Relaxed crystal structures

Ag16Ge7O20(CO4) (P1), relaxed in HSE06:
{"group": "P1", "cell": {"a": 8.538, "b": 11.396, "c": 8.493, "alpha": 103.31, "beta": 64.97, "gamma": 78.36}, "sites": [["Ag", "1a", 0.8237, 0.2723, 0.0781], ["Ag", "1a", 0.3955, 0.7627, 0.6861], ["Ag", "1a", 0.6694, 0.7136, 0.898], ["Ag", "1a", 0.0712, 0.2229, 0.3142], ["Ag", "1a", 0.6681, 0.6067, 0.1851], ["Ag", "1a", 0.7114, 0.1143, 0.4073], ["Ag", "1a", 0.9034, 0.3762, 0.7105], ["Ag", "1a", 0.6992, 0.8731, 0.6526], ["Ag", "1a", 0.3181, 0.2655, 0.5637], ["Ag", "1a", 0.9063, 0.761, 0.1769], ["Ag", "1a", 0.1995, 0.7119, 0.3771], ["Ag", "1a", 0.5796, 0.2272, 0.8094], ["Ag", "1a", 0.1494, 0.6151, 0.6959], ["Ag", "1a", 0.2165, 0.1101, 0.9019], ["Ag", "1a", 0.4106, 0.3893, 0.2006], ["Ag", "1a", 0.2065, 0.8607, 0.1418], ["C", "1a", 0.3969, 0.5575, 0.9388], ["Ge", "1a", 0.0251, 0.0575, 0.5949], ["Ge", "1a", 0.5854, 0.4398, 0.5366], ["Ge", "1a", 0.9489, 0.9265, 0.8959], ["Ge", "1a", 0.9008, 0.5605, 0.4461], ["Ge", "1a", 0.5215, 0.0638, 0.0976], ["Ge", "1a", 0.1267, 0.4301, 0.0084], ["Ge", "1a", 0.4557, 0.9238, 0.3897], ["O", "1a", 0.1318, 0.9455, 0.9255], ["O", "1a", 0.9246, 0.4559, -0.0011], ["O", "1a", 0.0218, 0.034, 0.3885], ["O", "1a", 0.9261, 0.5382, 0.6287], ["O", "1a", 0.4052, 0.6722, 0.9197], ["O", "1a", 0.8698, 0.2042, 0.7698], ["O", "1a", 0.7585, 0.2927, 0.3842], ["O", "1a", 0.9153, 0.783, 0.9109], ["O", "1a", 0.4792, 0.9346, 0.1748], ["O", "1a", 0.5349, 0.4531, 0.7687], ["O", "1a", 0.2477, 0.0497, 0.5637], ["O", "1a", 0.68, 0.5602, 0.4801], ["O", "1a", 0.6341, 0.9476, 0.4223], ["O", "1a", 0.398, 0.4581, 0.5021], ["O", "1a", 0.5136, 0.0385, 0.8936], ["O", "1a", 0.4228, 0.5401, 0.0775], ["O", "1a", 0.9166, 0.7051, 0.4192], ["O", "1a", 0.3671, 0.2119, 0.2654], ["O", "1a", 0.2843, 0.2794, 0.8522], ["O", "1a", 0.4339, 0.7755, 0.3941], ["O", "1a", 0.9807, 0.9308, 0.6762], ["O", "1a", 0.0749, 0.4337, 0.2371], ["O", "1a", 0.7449, 0.058, 0.064], ["O", "1a", 0.219, 0.5538, 0.9636]]}

Ag16Ge7O20(CO4) (P1), no spin, relaxed in HSE06:
{"group": "P1", "cell": {"a": 8.552, "b": 11.65, "c": 8.532, "alpha": 103.69, "beta": 66.02, "gamma": 76.26}, "sites": [["Ag", "1a", 0.8237, 0.2723, 0.0781], ["Ag", "1a", 0.4219, 0.7848, 0.666], ["Ag", "1a", 0.7209, 0.7365, 0.8989], ["Ag", "1a", 0.0923, 0.2407, 0.3127], ["Ag", "1a", 0.6724, 0.6213, 0.1917], ["Ag", "1a", 0.7343, 0.124, 0.4061], ["Ag", "1a", 0.9262, 0.3868, 0.7122], ["Ag", "1a", 0.7129, 0.8924, 0.6639], ["Ag", "1a", 0.3378, 0.2871, 0.5659], ["Ag", "1a", 0.9089, 0.7742, 0.1867], ["Ag", "1a", 0.2028, 0.7377, 0.3939], ["Ag", "1a", 0.5786, 0.2487, 0.8106], ["Ag", "1a", 0.1827, 0.6332, 0.6998], ["Ag", "1a", 0.2307, 0.1341, 0.8944], ["Ag", "1a", 0.4133, 0.4097, 0.2096], ["Ag", "1a", 0.2276, 0.8699, 0.1295], ["C", "1a", 0.4694, 0.5752, 0.9227], ["Ge", "1a", 0.0425, 0.0754, 0.5793], ["Ge", "1a", 0.6149, 0.4541, 0.5288], ["Ge", "1a", 0.9791, 0.9487, 0.8808], ["Ge", "1a", 0.9216, 0.5734, 0.4579], ["Ge", "1a", 0.5424, 0.0844, 0.0938], ["Ge", "1a", 0.0967, 0.4519, 0.021], ["Ge", "1a", 0.4752, 0.9429, 0.3757], ["O", "1a", 0.1639, 0.9658, 0.9075], ["O", "1a", 0.89, 0.4403, 0.0355], ["O", "1a", 0.0453, 0.0437, 0.3699], ["O", "1a", 0.9507, 0.5446, 0.6357], ["O", "1a", 0.4438, 0.6835, 0.9086], ["O", "1a", 0.8747, 0.2202, 0.75], ["O", "1a", 0.7827, 0.3026, 0.3986], ["O", "1a", 0.9527, 0.8084, 0.8899], ["O", "1a", 0.5092, 0.9538, 0.1592], ["O", "1a", 0.5485, 0.4713, 0.7697], ["O", "1a", 0.2646, 0.0698, 0.5495], ["O", "1a", 0.6979, 0.5768, 0.4937], ["O", "1a", 0.658, 0.9574, 0.4073], ["O", "1a", 0.4279, 0.4735, 0.4933], ["O", "1a", 0.5299, 0.0649, 0.8931], ["O", "1a", 0.4367, 0.5584, 0.0707], ["O", "1a", 0.9283, 0.7198, 0.4523], ["O", "1a", 0.3832, 0.2298, 0.27], ["O", "1a", 0.2801, 0.3067, 0.8566], ["O", "1a", 0.4488, 0.7989, 0.3751], ["O", "1a", 1.0032, 0.9545, 0.6656], ["O", "1a", 0.0884, 0.4523, 0.2387], ["O", "1a", 0.7677, 0.0792, 0.0568], ["O", "1a", 0.1199, 0.5862, 0.9831]]}

Ag16MnGe7O24 (P1), relaxed in HSE06:
{"group": "P1", "cell": {"a": 8.529, "b": 11.565, "c": 8.579, "alpha": 103.32, "beta": 66.84, "gamma": 76.4}, "sites": [["Ag", "1a", 0.8237, 0.2723, 0.0781], ["Ag", "1a", 0.4124, 0.775, 0.6864], ["Ag", "1a", 0.7092, 0.7259, 0.8987], ["Ag", "1a", 0.0816, 0.2265, 0.3229], ["Ag", "1a", 0.6658, 0.6198, 0.2022], ["Ag", "1a", 0.7203, 0.1193, 0.4142], ["Ag", "1a", 0.9132, 0.3808, 0.7164], ["Ag", "1a", 0.7048, 0.8828, 0.6669], ["Ag", "1a", 0.3243, 0.2768, 0.5798], ["Ag", "1a", 0.9093, 0.7719, 0.1948], ["Ag", "1a", 0.1905, 0.732, 0.4088], ["Ag", "1a", 0.5747, 0.2373, 0.8233], ["Ag", "1a", 0.173, 0.6201, 0.7048], ["Ag", "1a", 0.222, 0.1202, 0.9115], ["Ag", "1a", 0.4077, 0.3864, 0.2245], ["Ag", "1a", 0.217, 0.8782, 0.1554], ["Mn", "1a", 0.4018, 0.5763, 0.9617], ["Ge", "1a", 0.0295, 0.0656, 0.6058], ["Ge", "1a", 0.6141, 0.4359, 0.5268], ["Ge", "1a", 0.9641, 0.9354, 0.9034], ["Ge", "1a", 0.91, 0.5647, 0.4581], ["Ge", "1a", 0.5313, 0.0682, 0.1077], ["Ge", "1a", 0.104, 0.4366, 0.0302], ["Ge", "1a", 0.4615, 0.9358, 0.4015], ["O", "1a", 0.1452, 0.9568, 0.9338], ["O", "1a", 0.9006, 0.4523, 0.0213], ["O", "1a", 0.0229, 0.0375, 0.4025], ["O", "1a", 0.9493, 0.5381, 0.6315], ["O", "1a", 0.4378, 0.7103, 0.9237], ["O", "1a", 0.8689, 0.2113, 0.7736], ["O", "1a", 0.7814, 0.2879, 0.3707], ["O", "1a", 0.944, 0.7905, 0.9124], ["O", "1a", 0.4913, 0.9425, 0.186], ["O", "1a", 0.5784, 0.448, 0.7482], ["O", "1a", 0.252, 0.061, 0.5715], ["O", "1a", 0.6926, 0.5613, 0.4846], ["O", "1a", 0.6414, 0.9566, 0.4345], ["O", "1a", 0.4131, 0.4584, 0.5122], ["O", "1a", 0.5204, 0.0466, 0.9073], ["O", "1a", 0.4199, 0.5473, 0.1396], ["O", "1a", 0.9159, 0.7111, 0.442], ["O", "1a", 0.373, 0.2132, 0.2789], ["O", "1a", 0.2766, 0.2911, 0.8703], ["O", "1a", 0.439, 0.7906, 0.4073], ["O", "1a", 0.9916, 0.9411, 0.6881], ["O", "1a", 0.0746, 0.4379, 0.2494], ["O", "1a", 0.7551, 0.0616, 0.0724], ["O", "1a", 0.1738, 0.5645, 0.9998]]}

Ag16Ge7O20(PO4) (P1), relaxed in HSE06:
{"group": "P1", "cell": {"a": 8.493, "b": 11.631, "c": 8.561, "alpha": 103.04, "beta": 65.9, "gamma": 77.81}, "sites": [["Ag", "1a", 0.8237, 0.2723, 0.0781], ["Ag", "1a", 0.393, 0.7789, 0.6922], ["Ag", "1a", 0.6847, 0.7325, 0.9], ["Ag", "1a", 0.0668, 0.2307, 0.3271], ["Ag", "1a", 0.6611, 0.6237, 0.1967], ["Ag", "1a", 0.7107, 0.1209, 0.42], ["Ag", "1a", 0.9133, 0.3855, 0.7169], ["Ag", "1a", 0.6914, 0.8855, 0.6619], ["Ag", "1a", 0.3204, 0.27, 0.5749], ["Ag", "1a", 0.894, 0.7793, 0.1958], ["Ag", "1a", 0.1757, 0.7438, 0.4095], ["Ag", "1a", 0.5741, 0.2277, 0.8274], ["Ag", "1a", 0.1512, 0.6269, 0.6975], ["Ag", "1a", 0.2162, 0.1202, 0.9167], ["Ag", "1a", 0.4093, 0.3858, 0.2197], ["Ag", "1a", 0.1934, 0.8879, 0.1579], ["P", "1a", 0.4097, 0.5613, 0.941], ["Ge", "1a", 0.0123, 0.0716, 0.6178], ["Ge", "1a", 0.5989, 0.4442, 0.5177], ["Ge", "1a", 0.945, 0.9373, 0.9136], ["Ge", "1a", 0.904, 0.5715, 0.4519], ["Ge", "1a", 0.515, 0.0697, 0.1151], ["Ge", "1a", 0.1136, 0.436, 0.0211], ["Ge", "1a", 0.4436, 0.934, 0.4053], ["O", "1a", 0.1336, 0.9542, 0.9359], ["O", "1a", 0.913, 0.4702, 0.0097], ["O", "1a", 0.0011, 0.0479, 0.4171], ["O", "1a", 0.9279, 0.5478, 0.6336], ["O", "1a", 0.4109, 0.691, 0.9346], ["O", "1a", 0.8635, 0.2185, 0.7848], ["O", "1a", 0.7655, 0.2982, 0.375], ["O", "1a", 0.9227, 0.7925, 0.9214], ["O", "1a", 0.4669, 0.9439, 0.1917], ["O", "1a", 0.5537, 0.458, 0.7498], ["O", "1a", 0.2393, 0.0578, 0.5801], ["O", "1a", 0.684, 0.5681, 0.4792], ["O", "1a", 0.6244, 0.9552, 0.4377], ["O", "1a", 0.396, 0.4669, 0.5101], ["O", "1a", 0.5094, 0.0474, 0.9114], ["O", "1a", 0.4536, 0.5293, 0.083], ["O", "1a", 0.9184, 0.7147, 0.427], ["O", "1a", 0.3598, 0.2136, 0.2836], ["O", "1a", 0.2786, 0.2924, 0.8649], ["O", "1a", 0.4203, 0.7876, 0.4041], ["O", "1a", 0.9627, 0.9499, 0.7037], ["O", "1a", 0.0764, 0.4476, 0.245], ["O", "1a", 0.739, 0.0608, 0.087], ["O", "1a", 0.2152, 0.5564, 0.9741]]}

Ag16Ge7SiO24 (P1), relaxed in HSE06:
{"group": "P1", "cell": {"a": 8.557, "b": 11.466, "c": 8.548, "alpha": 102.81, "beta": 65.63, "gamma": 77.61}, "sites": [["Ag", "1a", 0.8237, 0.2723, 0.0781], ["Ag", "1a", 0.4011, 0.7695, 0.6951], ["Ag", "1a", 0.6851, 0.7246, 0.9022], ["Ag", "1a", 0.0752, 0.2265, 0.3221], ["Ag", "1a", 0.6624, 0.6147, 0.1977], ["Ag", "1a", 0.7132, 0.1179, 0.4145], ["Ag", "1a", 0.9105, 0.3805, 0.716], ["Ag", "1a", 0.7026, 0.8789, 0.6607], ["Ag", "1a", 0.3208, 0.2704, 0.5746], ["Ag", "1a", 0.9015, 0.7693, 0.1904], ["Ag", "1a", 0.1966, 0.7221, 0.3953], ["Ag", "1a", 0.5769, 0.2274, 0.8208], ["Ag", "1a", 0.1588, 0.6178, 0.7026], ["Ag", "1a", 0.2161, 0.116, 0.9122], ["Ag", "1a", 0.4151, 0.3829, 0.2117], ["Ag", "1a", 0.2016, 0.8764, 0.1609], ["Si", "1a", 0.4049, 0.5637, 0.952], ["Ge", "1a", 0.024, 0.064, 0.6067], ["Ge", "1a", 0.6022, 0.4361, 0.5286], ["Ge", "1a", 0.9532, 0.9318, 0.9051], ["Ge", "1a", 0.9047, 0.5647, 0.4532], ["Ge", "1a", 0.5242, 0.0651, 0.1073], ["Ge", "1a", 0.1139, 0.4323, 0.0225], ["Ge", "1a", 0.4538, 0.9313, 0.4049], ["O", "1a", 0.1327, 0.9539, 0.9366], ["O", "1a", 0.9132, 0.457, 0.0116], ["O", "1a", 0.0163, 0.0411, 0.4041], ["O", "1a", 0.9336, 0.5427, 0.6338], ["O", "1a", 0.4094, 0.7014, 0.9355], ["O", "1a", 0.8682, 0.2099, 0.7759], ["O", "1a", 0.7707, 0.2899, 0.3753], ["O", "1a", 0.9278, 0.7867, 0.9168], ["O", "1a", 0.482, 0.9387, 0.1887], ["O", "1a", 0.5611, 0.4496, 0.7547], ["O", "1a", 0.2465, 0.0575, 0.5728], ["O", "1a", 0.6877, 0.5601, 0.4814], ["O", "1a", 0.6317, 0.9552, 0.4378], ["O", "1a", 0.4034, 0.4577, 0.5143], ["O", "1a", 0.5153, 0.0404, 0.9053], ["O", "1a", 0.4411, 0.5392, 0.1139], ["O", "1a", 0.9181, 0.7096, 0.4283], ["O", "1a", 0.3697, 0.2118, 0.2741], ["O", "1a", 0.279, 0.2855, 0.8665], ["O", "1a", 0.4316, 0.7851, 0.4141], ["O", "1a", 0.9817, 0.938, 0.6885], ["O", "1a", 0.0734, 0.4378, 0.2468], ["O", "1a", 0.747, 0.0589, 0.0728], ["O", "1a", 0.2034, 0.5554, 0.9823]]}

Ag16TiGe7O24 (P1), relaxed in HSE06:
{"group": "P1", "cell": {"a": 8.577, "b": 11.523, "c": 8.578, "alpha": 102.45, "beta": 66.11, "gamma": 76.81}, "sites": [["Ag", "1a", 0.8237, 0.2723, 0.0781], ["Ag", "1a", 0.4082, 0.7762, 0.6983], ["Ag", "1a", 0.7002, 0.73, 0.9065], ["Ag", "1a", 0.0813, 0.2291, 0.3255], ["Ag", "1a", 0.6634, 0.6233, 0.212], ["Ag", "1a", 0.719, 0.1208, 0.4166], ["Ag", "1a", 0.916, 0.3826, 0.7191], ["Ag", "1a", 0.7051, 0.8844, 0.6683], ["Ag", "1a", 0.3243, 0.2762, 0.5822], ["Ag", "1a", 0.9055, 0.775, 0.1986], ["Ag", "1a", 0.1928, 0.7323, 0.4112], ["Ag", "1a", 0.5748, 0.2324, 0.8269], ["Ag", "1a", 0.1696, 0.6199, 0.7071], ["Ag", "1a", 0.2172, 0.1213, 0.9179], ["Ag", "1a", 0.4146, 0.3852, 0.2236], ["Ag", "1a", 0.2086, 0.8846, 0.1671], ["Ti", "1a", 0.4058, 0.571, 0.9627], ["Ge", "1a", 0.0281, 0.0682, 0.6115], ["Ge", "1a", 0.6156, 0.4332, 0.5264], ["Ge", "1a", 0.9598, 0.9358, 0.9091], ["Ge", "1a", 0.9085, 0.5677, 0.4609], ["Ge", "1a", 0.5291, 0.0688, 0.1116], ["Ge", "1a", 0.1018, 0.437, 0.0333], ["Ge", "1a", 0.458, 0.9378, 0.4106], ["O", "1a", 0.1372, 0.9594, 0.9421], ["O", "1a", 0.8995, 0.458, 0.0255], ["O", "1a", 0.0192, 0.0436, 0.4101], ["O", "1a", 0.9443, 0.5437, 0.6373], ["O", "1a", 0.4236, 0.7191, 0.9394], ["O", "1a", 0.8707, 0.2131, 0.7779], ["O", "1a", 0.7826, 0.2882, 0.3683], ["O", "1a", 0.9396, 0.7901, 0.9187], ["O", "1a", 0.4878, 0.9437, 0.1942], ["O", "1a", 0.5806, 0.4399, 0.7472], ["O", "1a", 0.25, 0.0631, 0.5765], ["O", "1a", 0.693, 0.561, 0.4892], ["O", "1a", 0.6361, 0.9603, 0.4432], ["O", "1a", 0.4124, 0.4581, 0.5194], ["O", "1a", 0.5194, 0.0464, 0.9108], ["O", "1a", 0.4367, 0.5477, 0.1449], ["O", "1a", 0.9172, 0.7136, 0.4401], ["O", "1a", 0.3737, 0.2141, 0.2791], ["O", "1a", 0.2718, 0.2923, 0.8766], ["O", "1a", 0.4354, 0.7928, 0.4221], ["O", "1a", 0.9887, 0.9422, 0.6932], ["O", "1a", 0.0728, 0.442, 0.2536], ["O", "1a", 0.7521, 0.061, 0.0757], ["O", "1a", 0.181, 0.5623, 0.9943]]}

Ag16Ge7RuO24 (P1), relaxed in HSE06:
{"group": "P1", "cell": {"a": 8.596, "b": 11.555, "c": 8.611, "alpha": 102.43, "beta": 65.11, "gamma": 77.13}, "sites": [["Ag", "1a", 0.8237, 0.2723, 0.0781], ["Ag", "1a", 0.406, 0.7731, 0.6972], ["Ag", "1a", 0.6986, 0.7256, 0.9016], ["Ag", "1a", 0.0769, 0.2296, 0.3231], ["Ag", "1a", 0.6709, 0.6251, 0.214], ["Ag", "1a", 0.7194, 0.1191, 0.4139], ["Ag", "1a", 0.913, 0.3815, 0.7173], ["Ag", "1a", 0.7016, 0.883, 0.6671], ["Ag", "1a", 0.3229, 0.2735, 0.5808], ["Ag", "1a", 0.9124, 0.7727, 0.1934], ["Ag", "1a", 0.1854, 0.7361, 0.4177], ["Ag", "1a", 0.5742, 0.2312, 0.8255], ["Ag", "1a", 0.1678, 0.6192, 0.7075], ["Ag", "1a", 0.2164, 0.1187, 0.9157], ["Ag", "1a", 0.4114, 0.3811, 0.2293], ["Ag", "1a", 0.2062, 0.8821, 0.1679], ["Ru", "1a", 0.4075, 0.5666, 0.9816], ["Ge", "1a", 0.0281, 0.068, 0.6103], ["Ge", "1a", 0.6099, 0.4324, 0.5309], ["Ge", "1a", 0.9581, 0.9345, 0.9069], ["Ge", "1a", 0.9074, 0.5658, 0.4592], ["Ge", "1a", 0.5273, 0.0665, 0.1096], ["Ge", "1a", 0.1055, 0.436, 0.0263], ["Ge", "1a", 0.4598, 0.9355, 0.4067], ["O", "1a", 0.1362, 0.9566, 0.9386], ["O", "1a", 0.9015, 0.4581, 0.0231], ["O", "1a", 0.0193, 0.0433, 0.4097], ["O", "1a", 0.9454, 0.5401, 0.6325], ["O", "1a", 0.4196, 0.7171, 0.9401], ["O", "1a", 0.8705, 0.2128, 0.7791], ["O", "1a", 0.7797, 0.2883, 0.3684], ["O", "1a", 0.9354, 0.7895, 0.9149], ["O", "1a", 0.488, 0.9408, 0.1909], ["O", "1a", 0.5761, 0.4311, 0.7481], ["O", "1a", 0.2508, 0.0614, 0.5742], ["O", "1a", 0.6897, 0.5597, 0.4935], ["O", "1a", 0.6388, 0.9571, 0.4365], ["O", "1a", 0.4103, 0.4566, 0.5181], ["O", "1a", 0.5181, 0.046, 0.9097], ["O", "1a", 0.4422, 0.5465, 0.1643], ["O", "1a", 0.9147, 0.7121, 0.4406], ["O", "1a", 0.3681, 0.2107, 0.2798], ["O", "1a", 0.2724, 0.289, 0.8728], ["O", "1a", 0.4356, 0.7914, 0.4197], ["O", "1a", 0.9878, 0.9422, 0.6914], ["O", "1a", 0.0753, 0.4429, 0.2478], ["O", "1a", 0.7494, 0.0608, 0.0741], ["O", "1a", 0.1817, 0.5629, 0.9845]]}

Ag16Ge7RuO24 (P1), relaxed in r2SCAN:
{"group": "P1", "cell": {"a": 8.421, "b": 11.568, "c": 8.422, "alpha": 102.79, "beta": 66.64, "gamma": 77.09}, "sites": [["Ag", "1a", 0.8237, 0.2723, 0.0781], ["Ag", "1a", 0.4088, 0.7719, 0.7038], ["Ag", "1a", 0.6972, 0.7235, 0.9064], ["Ag", "1a", 0.0745, 0.2289, 0.3232], ["Ag", "1a", 0.6799, 0.6306, 0.2143], ["Ag", "1a", 0.7105, 0.124, 0.425], ["Ag", "1a", 0.9224, 0.3761, 0.7115], ["Ag", "1a", 0.701, 0.8766, 0.6736], ["Ag", "1a", 0.3217, 0.2724, 0.5811], ["Ag", "1a", 0.9175, 0.774, 0.1983], ["Ag", "1a", 0.1911, 0.7345, 0.4185], ["Ag", "1a", 0.5738, 0.2312, 0.8276], ["Ag", "1a", 0.1718, 0.6242, 0.7108], ["Ag", "1a", 0.2083, 0.1239, 0.9254], ["Ag", "1a", 0.4211, 0.3743, 0.223], ["Ag", "1a", 0.2062, 0.8756, 0.1712], ["Ru", "1a", 0.4196, 0.5603, 0.9905], ["Ge", "1a", 0.0256, 0.0657, 0.6119], ["Ge", "1a", 0.6105, 0.4344, 0.5318], ["Ge", "1a", 0.9569, 0.9349, 0.9144], ["Ge", "1a", 0.9148, 0.5643, 0.4614], ["Ge", "1a", 0.5242, 0.0641, 0.1118], ["Ge", "1a", 0.1096, 0.4381, 0.0252], ["Ge", "1a", 0.4593, 0.9357, 0.4148], ["O", "1a", 0.1387, 0.9578, 0.9481], ["O", "1a", 0.9021, 0.4603, 0.0195], ["O", "1a", 0.0162, 0.0407, 0.4063], ["O", "1a", 0.9533, 0.5391, 0.6397], ["O", "1a", 0.4196, 0.713, 0.9434], ["O", "1a", 0.8694, 0.2116, 0.7799], ["O", "1a", 0.7774, 0.289, 0.3687], ["O", "1a", 0.9339, 0.7893, 0.9207], ["O", "1a", 0.4815, 0.9396, 0.1957], ["O", "1a", 0.5873, 0.4306, 0.7491], ["O", "1a", 0.2496, 0.0603, 0.5839], ["O", "1a", 0.6942, 0.5597, 0.4891], ["O", "1a", 0.642, 0.9578, 0.4467], ["O", "1a", 0.406, 0.4586, 0.5193], ["O", "1a", 0.5126, 0.0432, 0.9078], ["O", "1a", 0.4616, 0.5402, 0.1746], ["O", "1a", 0.9213, 0.7112, 0.4436], ["O", "1a", 0.3657, 0.2093, 0.2812], ["O", "1a", 0.2744, 0.2897, 0.8731], ["O", "1a", 0.4366, 0.7906, 0.4259], ["O", "1a", 0.9807, 0.9416, 0.6959], ["O", "1a", 0.0847, 0.4425, 0.2491], ["O", "1a", 0.7475, 0.0601, 0.0836], ["O", "1a", 0.188, 0.5648, 0.9842]]}

Ag16SnGe7O24 (P1), relaxed in HSE06:
{"group": "P1", "cell": {"a": 8.605, "b": 11.585, "c": 8.614, "alpha": 102.35, "beta": 65.78, "gamma": 76.89}, "sites": [["Ag", "1a", 0.8237, 0.2723, 0.0781], ["Ag", "1a", 0.4112, 0.7781, 0.6949], ["Ag", "1a", 0.7084, 0.7332, 0.9068], ["Ag", "1a", 0.0848, 0.2292, 0.3247], ["Ag", "1a", 0.666, 0.6242, 0.2147], ["Ag", "1a", 0.7245, 0.1202, 0.4154], ["Ag", "1a", 0.9235, 0.3819, 0.7181], ["Ag", "1a", 0.7074, 0.885, 0.6693], ["Ag", "1a", 0.329, 0.2748, 0.5841], ["Ag", "1a", 0.9071, 0.7769, 0.2006], ["Ag", "1a", 0.1914, 0.7356, 0.4183], ["Ag", "1a", 0.5806, 0.2287, 0.829], ["Ag", "1a", 0.1739, 0.6203, 0.7073], ["Ag", "1a", 0.2189, 0.1237, 0.9192], ["Ag", "1a", 0.4158, 0.3807, 0.2284], ["Ag", "1a", 0.2107, 0.8888, 0.1684], ["Sn", "1a", 0.41, 0.5706, 0.9671], ["Ge", "1a", 0.0343, 0.0691, 0.6113], ["Ge", "1a", 0.6207, 0.4299, 0.5261], ["Ge", "1a", 0.9651, 0.9374, 0.9084], ["Ge", "1a", 0.9096, 0.5679, 0.4638], ["Ge", "1a", 0.5339, 0.068, 0.1111], ["Ge", "1a", 0.1001, 0.4367, 0.0363], ["Ge", "1a", 0.4639, 0.9384, 0.4096], ["O", "1a", 0.1401, 0.9627, 0.9427], ["O", "1a", 0.8987, 0.4574, 0.0287], ["O", "1a", 0.0233, 0.0453, 0.412], ["O", "1a", 0.9475, 0.5436, 0.6382], ["O", "1a", 0.43, 0.7279, 0.9344], ["O", "1a", 0.8785, 0.2133, 0.7773], ["O", "1a", 0.7874, 0.2867, 0.3658], ["O", "1a", 0.9469, 0.7918, 0.917], ["O", "1a", 0.4945, 0.9431, 0.1933], ["O", "1a", 0.5932, 0.4286, 0.7427], ["O", "1a", 0.2564, 0.0637, 0.5747], ["O", "1a", 0.6947, 0.5589, 0.494], ["O", "1a", 0.642, 0.9605, 0.4413], ["O", "1a", 0.4143, 0.4557, 0.5276], ["O", "1a", 0.5241, 0.0472, 0.9112], ["O", "1a", 0.4348, 0.5488, 0.1715], ["O", "1a", 0.9158, 0.7136, 0.4437], ["O", "1a", 0.3767, 0.2113, 0.2802], ["O", "1a", 0.2731, 0.2941, 0.8807], ["O", "1a", 0.4405, 0.7948, 0.4228], ["O", "1a", 0.9949, 0.9435, 0.6926], ["O", "1a", 0.0733, 0.4435, 0.2555], ["O", "1a", 0.7562, 0.0612, 0.0744], ["O", "1a", 0.1723, 0.5647, 0.9954]]}
